Relaxed crystal structures

Hg2AsBr (I-42d), relaxed in r2SCAN+rVV10:
{"group": "I-42d", "cell": {"a": 6.157, "c": 13.365}, "sites": [["As", "4a", 0, 0, 0], ["Br", "4b", 0, 0, 0.5], ["Hg", "8d", 0.1776, 0.25, 0.125]]}

AgAs2P (I-42d), relaxed in r2SCAN+rVV10:
{"group": "I-42d", "cell": {"a": 5.859, "c": 10.412}, "sites": [["Ag", "4a", 0, 0, 0], ["P", "4b", 0, 0, 0.5], ["As", "8d", 0.2817, 0.25, 0.125]]}

ZrNiAs2 (I-42d), relaxed in r2SCAN:
{"group": "I-42d", "cell": {"a": 6.75, "c": 6.088}, "sites": [["Zr", "4a", 0, 0, 0], ["Ni", "4b", 0, 0, 0.5], ["As", "8d", 0.3063, 0.25, 0.125]]}

AgAs3 (I-42d), relaxed in r2SCAN+rVV10:
{"group": "I-42d", "cell": {"a": 5.901, "c": 11.088}, "sites": [["Ag", "4a", 0, 0, 0], ["As", "4b", 0, 0, 0.5], ["As", "8d", 0.2628, 0.25, 0.125]]}

SrPbAs2 (I-42d), relaxed in r2SCAN+rVV10:
{"group": "I-42d", "cell": {"a": 7.529, "c": 8.842}, "sites": [["Sr", "4a", 0, 0, 0], ["Pb", "4b", 0, 0, 0.5], ["As", "8d", 0.2959, 0.25, 0.125]]}

SrSnAs2 (I-42d), relaxed in r2SCAN+rVV10:
{"group": "I-42d", "cell": {"a": 7.406, "c": 8.648}, "sites": [["Sr", "4a", 0, 0, 0], ["Sn", "4b", 0, 0, 0.5], ["As", "8d", 0.3057, 0.25, 0.125]]}

AuAs3 (I-42d), relaxed in r2SCAN+rVV10:
{"group": "I-42d", "cell": {"a": 5.816, "c": 11.367}, "sites": [["Au", "4a", 0, 0, 0], ["As", "4b", 0, 0, 0.5], ["As", "8d", 0.2504, 0.25, 0.125]]}

AuAs2P (I-42d), relaxed in r2SCAN+rVV10:
{"group": "I-42d", "cell": {"a": 5.727, "c": 10.873}, "sites": [["Au", "4a", 0, 0, 0], ["P", "4b", 0, 0, 0.5], ["As", "8d", 0.2691, 0.25, 0.125]]}

InGe2As (I-42d), relaxed in r2SCAN+rVV10:
{"group": "I-42d", "cell": {"a": 5.948, "c": 11.628}, "sites": [["In", "4a", 0, 0, 0], ["As", "4b", 0, 0, 0.5], ["Ge", "8d", 0.2704, 0.25, 0.125]]}
